Relaxed structures: C2/m Y2Si2O7(010) on Fdd2 Au2O3(110)

2 cells of Y2Si2O7(010) on 2 of Au2O3(110), with [101] along [001]; the film is strained by +3.7% and −2.9% in the plane and −0.5% along its normal. The learned potential PET-MAD placed the film on the substrate, for up to three pairs of terminations. DFT then relaxed up to 6 Å on each side of the interface, with the rest of the substrate held and the rest of the film rigid, and the same atoms of each slab alone.

The interface (48 Au, 142 O, 20 Si and 20 Y atoms), relaxed in r2SCAN+rVV10:
230
Lattice="-7.6936 0 0 -3.8468 -8.315 0 0 0 60.48" pbc="T T F"
O -7.527 -4.704 7.23
O -3.68 -4.704 7.23
Au -7.378 -2.955 8.129
Au -3.531 -2.955 8.129
O -8.181 -7.302 8.371
O -4.335 -7.302 8.371
Au -8.787 -5.45 8.549
Au -4.94 -5.45 8.549
O -5.458 -3.304 8.594
O -1.611 -3.304 8.594
O -7.213 -1.504 9.615
O -3.366 -1.504 9.615
Au -10.681 -7.832 9.736
Au -6.835 -7.832 9.736
O -10.16 -5.926 9.997
O -6.313 -5.926 9.997
Au -5.803 -2.696 10.552
Au -1.956 -2.696 10.552
O -9.383 -8.291 11.181
O -5.536 -8.291 11.181
O -8.407 -4.078 11.191
O -4.56 -4.078 11.191
Au -9.642 -5.436 11.906
Au -5.795 -5.436 11.906
O -6.256 -2.29 12.454
O -2.41 -2.29 12.454
O -7.212 -6.692 12.727
O -3.365 -6.692 12.727
Au -6.753 -0.357 12.667
Au -2.907 -0.357 12.667
O -9.135 -4.811 13.772
O -5.288 -4.811 13.772
Au -8.677 -2.831 13.831
Au -4.83 -2.831 13.831
O -4.327 -0.897 14.068
O -0.48 -0.897 14.068
Au -7.715 -6.08 14.576
Au -3.868 -6.08 14.576
O -10.318 -7.422 15.288
O -6.472 -7.422 15.288
O -7.433 -3.265 15.288
O -3.586 -3.265 15.288
Au -7.715 -0.45 15.999
Au -3.868 -0.45 15.999
O -8.173 -5.632 16.506
O -4.327 -5.632 16.506
Au -8.677 -3.698 16.744
Au -4.83 -3.698 16.744
O -5.288 -1.718 16.803
O -1.442 -1.718 16.803
O -11.059 -8.153 17.848
O -7.212 -8.153 17.848
Au -6.753 -6.172 17.908
Au -2.907 -6.172 17.908
O -6.25 -4.238 18.145
O -2.403 -4.238 18.145
Au -5.792 -1.106 18.653
Au -1.945 -1.106 18.653
O -9.357 -6.606 19.364
O -5.51 -6.606 19.364
O -8.395 -2.449 19.364
O -4.548 -2.449 19.364
Au -5.792 -3.791 20.075
Au -1.945 -3.791 20.075
O -6.25 -0.659 20.583
O -2.403 -0.659 20.583
Au -10.6 -7.04 20.82
Au -6.753 -7.04 20.82
O -7.212 -5.059 20.88
O -3.365 -5.059 20.88
O -9.135 -3.179 21.925
O -5.288 -3.179 21.925
Au -4.83 -1.199 21.985
Au -0.983 -1.199 21.985
O -8.173 -7.58 22.222
O -4.327 -7.58 22.222
Au -7.715 -4.447 22.73
Au -3.868 -4.447 22.73
O -10.318 -5.79 23.441
O -6.472 -5.79 23.441
O -7.433 -1.632 23.441
O -3.586 -1.632 23.441
Au -7.715 -7.133 24.152
Au -3.868 -7.133 24.152
O -8.173 -4 24.66
O -4.327 -4 24.66
Au -4.83 -2.066 24.897
Au -0.983 -2.066 24.897
O -5.288 -0.086 24.956
O -1.441 -0.086 24.956
O -7.215 -6.53 25.977
O -3.342 -6.498 25.967
Au -6.754 -4.55 26.039
Au -2.896 -4.505 26.031
O -6.222 -2.643 26.327
O -2.342 -2.583 26.359
Au -9.674 -7.814 26.812
Au -5.779 -7.778 26.785
O -9.363 -4.988 27.432
O -5.613 -5.042 27.535
O -0.726 -0.739 27.618
O -4.774 -0.858 27.743
Au -6.127 -2.161 28.332
Au -2.014 -2.02 28.336
O -6.307 -7.392 28.679
O -10.22 -7.334 28.667
Au -6.989 -5.565 28.832
Au -2.904 -5.39 28.894
O -7.502 -3.61 28.963
O -3.352 -3.384 28.974
O -6.304 -1.35 30.237
O -1.95 -1.174 30.249
Au -9.192 -7.929 30.318
Au -5.19 -7.553 30.372
O -8.281 -6.131 30.383
O -5.31 -4.003 30.45
O -3.824 -6.046 30.595
Au -7.161 -3.702 30.915
Au -3.534 -3.312 30.942
O -9.147 -3.521 31.456
Y -9.798 -5.631 32.155
Y -8.198 -1.522 32.177
O -8.847 -7.85 32.421
O -5.095 -7.758 32.447
O -6.829 -3.377 32.826
O -3.589 -3.754 32.863
Si -4.935 -6.872 33.845
O -3.426 -6.306 33.877
O -8.599 -5.067 33.924
O -1.684 -2.093 33.928
O -6.81 -0.854 33.867
Si -5.286 -0.306 33.853
O -6.013 -5.65 33.98
Si -7.114 -4.452 34.016
Si -3.159 -2.737 34.058
O -4.262 -1.55 34.169
O -5.25 -7.828 35.128
O -8.84 -7.637 35.125
O -6.96 -3.563 35.359
O -3.237 -3.645 35.394
Y -8.005 -1.507 35.647
Y -9.919 -5.683 35.661
Y -7.047 -7.756 36.557
Y -5.112 -3.587 36.621
O -8.132 -5.751 37.022
O -4.035 -5.63 37.003
O -6.21 -1.553 37.002
O -2.092 -1.434 37.021
O -5.778 -7.105 38.346
Si -4.276 -6.501 38.348
Si -7.882 -4.84 38.348
O -6.379 -4.237 38.347
O -3.855 -2.948 38.346
Si -2.352 -2.343 38.348
Si -5.959 -0.682 38.348
O -4.456 -0.08 38.347
O -10.887 -7.749 38.352
O -8.964 -3.591 38.352
O -8.125 -5.724 39.693
O -4.032 -5.618 39.693
O -6.202 -1.567 39.693
O -2.109 -1.46 39.693
Y -7.041 -7.75 40.097
Y -5.117 -3.592 40.097
Y -9.926 -5.671 41.055
Y -8.002 -1.514 41.055
O -5.243 -7.8 41.461
O -8.839 -7.699 41.461
O -3.32 -3.643 41.461
O -6.915 -3.541 41.461
Si -4.997 -6.919 42.806
O -3.494 -6.316 42.805
O -6.079 -5.67 42.811
O -8.663 -5.027 42.805
Si -7.161 -4.422 42.807
Si -3.074 -2.761 42.806
O -1.571 -2.158 42.805
O -4.155 -1.512 42.811
O -6.74 -0.869 42.805
Si -5.237 -0.265 42.807
O -5.24 -7.803 44.151
O -8.841 -7.697 44.152
O -3.317 -3.645 44.151
O -6.917 -3.539 44.152
Y -9.926 -5.671 44.555
Y -8.002 -1.513 44.555
Y -7.041 -7.75 45.514
Y -5.117 -3.592 45.514
O -8.128 -5.721 45.919
O -4.03 -5.62 45.919
O -6.205 -1.564 45.919
O -2.107 -1.462 45.919
O -10.887 -7.749 47.269
O -5.778 -7.105 47.263
Si -4.276 -6.501 47.265
Si -7.882 -4.84 47.265
O -6.379 -4.237 47.264
O -8.964 -3.591 47.269
O -3.855 -2.948 47.263
Si -2.352 -2.343 47.265
Si -5.959 -0.682 47.265
O -4.456 -0.08 47.264
O -8.129 -5.738 48.594
O -4.029 -5.604 48.595
O -6.206 -1.581 48.594
O -2.106 -1.447 48.595
Y -7.041 -7.75 49.054
Y -5.117 -3.593 49.054
Y -9.926 -5.67 49.914
Y -8.003 -1.513 49.914
O -5.286 -7.802 50.465
O -8.798 -7.695 50.464
O -3.363 -3.644 50.465
O -6.875 -3.538 50.464
O -3.516 -6.238 51.641
O -8.645 -5.101 51.64
O -1.593 -2.08 51.641
O -6.722 -0.943 51.64
Si -5.008 -6.912 51.816
O -6.08 -5.668 51.823
Si -7.153 -4.427 51.816
Si -3.085 -2.755 51.816
O -4.156 -1.511 51.823
Si -5.23 -0.269 51.816
O -4.94 -7.764 53.189
O -9.146 -7.731 53.188
Y -9.927 -5.67 53.226
O -7.222 -3.574 53.188
O -3.017 -3.607 53.189
Y -8.004 -1.513 53.226

The strained slab of C2/m Y2Si2O7(010) alone (70 O, 20 Si and 20 Y atoms), relaxed in r2SCAN+rVV10:
110
Lattice="-7.6936 0 0 -3.8468 -8.315 0 0 0 34.56" pbc="T T F"
O -9.38 -7.915 6.883
O -4.694 -7.588 6.883
Y -10.24 -5.811 6.868
Y -7.682 -1.377 6.867
O -3.179 -3.727 6.952
O -7.049 -3.461 6.952
O -6.138 -5.71 8.249
O -8.703 -5.117 8.238
Si -7.199 -4.444 8.224
Si -3.029 -2.744 8.224
O -1.525 -2.069 8.237
O -4.091 -1.479 8.25
Si -5.024 -6.901 8.324
Si -5.205 -0.286 8.325
O -3.58 -6.192 8.657
O -6.649 -0.995 8.657
O -5.353 -7.894 9.568
O -8.722 -7.61 9.569
O -6.987 -3.651 9.664
O -3.239 -3.536 9.664
Y -9.855 -5.552 10.167
Y -8.067 -1.636 10.167
Y -7.037 -7.75 11.039
Y -5.114 -3.593 11.02
O -8.113 -5.748 11.498
O -4.006 -5.595 11.485
O -6.222 -1.59 11.485
O -2.115 -1.437 11.499
O -10.884 -7.75 12.82
O -5.774 -7.106 12.814
Si -4.272 -6.502 12.816
Si -7.879 -4.841 12.815
O -6.376 -4.238 12.815
O -8.96 -3.592 12.82
O -3.851 -2.949 12.814
Si -2.349 -2.344 12.816
Si -5.955 -0.683 12.815
O -4.452 -0.081 12.815
O -8.122 -5.725 14.16
O -4.029 -5.619 14.161
O -6.198 -1.567 14.16
O -2.105 -1.461 14.161
Y -7.037 -7.751 14.564
Y -5.114 -3.593 14.564
Y -9.922 -5.672 15.523
Y -7.999 -1.514 15.523
O -5.24 -7.801 15.929
O -8.835 -7.7 15.928
O -3.316 -3.643 15.929
O -6.912 -3.542 15.928
Si -4.994 -6.92 17.274
O -3.491 -6.317 17.273
O -6.075 -5.671 17.279
O -8.659 -5.027 17.273
Si -7.157 -4.423 17.274
Si -3.07 -2.762 17.274
O -1.567 -2.159 17.273
O -4.152 -1.513 17.279
O -6.736 -0.87 17.273
Si -5.234 -0.266 17.274
O -5.237 -7.804 18.619
O -8.837 -7.697 18.62
O -3.313 -3.646 18.619
O -6.914 -3.54 18.62
Y -9.922 -5.672 19.023
Y -7.999 -1.514 19.023
Y -7.037 -7.751 19.981
Y -5.114 -3.593 19.981
O -8.125 -5.722 20.387
O -4.027 -5.621 20.387
O -6.201 -1.565 20.387
O -2.103 -1.463 20.387
O -10.884 -7.75 21.737
O -5.774 -7.106 21.731
Si -4.272 -6.502 21.733
Si -7.879 -4.841 21.732
O -6.376 -4.238 21.732
O -8.96 -3.592 21.737
O -3.851 -2.949 21.731
Si -2.349 -2.344 21.733
Si -5.955 -0.683 21.732
O -4.452 -0.081 21.732
O -8.126 -5.739 23.061
O -4.025 -5.605 23.063
O -6.202 -1.581 23.061
O -2.102 -1.448 23.063
Y -7.037 -7.751 23.522
Y -5.114 -3.594 23.522
Y -9.922 -5.671 24.381
Y -7.999 -1.514 24.381
O -5.282 -7.803 24.932
O -8.795 -7.696 24.932
O -3.359 -3.645 24.932
O -6.871 -3.539 24.932
O -3.513 -6.239 26.109
O -8.642 -5.102 26.108
O -1.589 -2.081 26.109
O -6.718 -0.944 26.108
Si -5.004 -6.913 26.284
O -6.076 -5.669 26.291
Si -7.15 -4.428 26.284
Si -3.081 -2.755 26.284
O -4.153 -1.512 26.291
Si -5.226 -0.27 26.284
O -4.937 -7.765 27.657
O -9.142 -7.732 27.656
Y -9.924 -5.671 27.694
O -7.219 -3.575 27.656
O -3.013 -3.607 27.657
Y -8 -1.514 27.694
